Relaxed point defects in Ti2TaC2 (C2/c)

Each is one defect in a periodic cell, named by the atoms that it adds and removes. Nearby atoms may have rearranged, and its site needn't be the most stable one. Unless it was free, the lattice is the bulk crystal's, which may come from another functional.

One interstitial Fe atom (C28FeTa14Ti28), relaxed in LDA with the lattice free:
71
Lattice="0.0079 -9.1444 -0.0071 -8.8067 0.0037 -4.9962 0.7637 4.5639 -10.0453" pbc="T T T"
C -4.921 -3.768 -12.555
C -7.541 0.787 -12.551
C -7.572 -5.324 -12.536
C -4.96 -0.758 -12.532
Ti -4.078 -5.199 -11.296
Ta -6.682 -3.892 -11.288
Ti -4.006 -2.282 -11.331
Ti -6.684 -0.632 -11.285
Ta -4.089 0.684 -11.283
Ti -6.74 2.291 -11.255
Ta -1.462 -3.978 -11.239
Ti -1.478 -0.542 -11.206
C -5.788 -5.328 -10.046
C -3.207 -3.787 -10.025
C -8.414 -0.783 -10.043
C -3.193 -0.751 -10.032
C -5.834 0.799 -10.019
C -0.545 0.839 -9.999
C -0.518 3.762 -10.008
Ta -7.518 -5.173 -8.777
Ta -2.298 -5.215 -8.777
Ti -4.921 -3.912 -8.778
Ti 0.341 -3.926 -8.805
Ti -2.31 -2.257 -8.789
Ta -4.933 -0.631 -8.772
Ta 0.343 -0.634 -8.804
Ti -7.531 0.633 -8.77
Ti -2.299 0.657 -8.775
Ti -4.931 2.321 -8.776
Ti 0.357 2.313 -8.763
Ti -7.58 -2.247 -8.75
C -1.392 -3.762 -7.562
C -4.053 -5.333 -7.52
C -6.634 -3.758 -7.513
C -6.677 -0.766 -7.493
C -1.426 -0.795 -7.547
C -4.023 0.799 -7.537
Ti -3.112 -6.855 -6.329
Ti -8.395 -6.849 -6.268
Ti -5.76 -5.183 -6.265
Ti -0.496 -5.152 -6.326
Ta -8.399 -3.921 -6.268
Ta -3.14 -3.91 -6.279
Ti -5.774 -2.277 -6.263
Ti -0.53 -2.293 -6.273
Ti -8.4 -0.587 -6.257
Ti -3.145 -0.62 -6.287
Ta -0.499 0.609 -6.329
Ta -5.764 0.674 -6.264
C -2.213 -5.333 -5.085
C -2.245 0.774 -5.079
C -7.506 -8.327 -4.999
C -7.48 -5.333 -5.014
C -4.879 -3.764 -5.016
C 0.369 -3.758 -5.033
C -4.85 -0.748 -5.022
Ti -0.934 -6.854 -4.226
Ti -6.593 -6.811 -3.758
Ti -1.358 -3.954 -3.771
Ti -6.594 -3.917 -3.761
Ti -3.985 -2.243 -3.774
Ta -6.596 -0.603 -3.752
Ta -1.361 -0.615 -3.77
Ti -3.949 -8.464 -3.749
Ta -3.968 -5.185 -3.731
Fe -2.084 -6.688 -2.634
C -0.511 0.856 -2.558
C -0.522 -5.381 -2.533
C -3.096 -3.72 -2.504
C -3.115 -0.774 -2.498
Ti -2.185 -2.277 -1.257
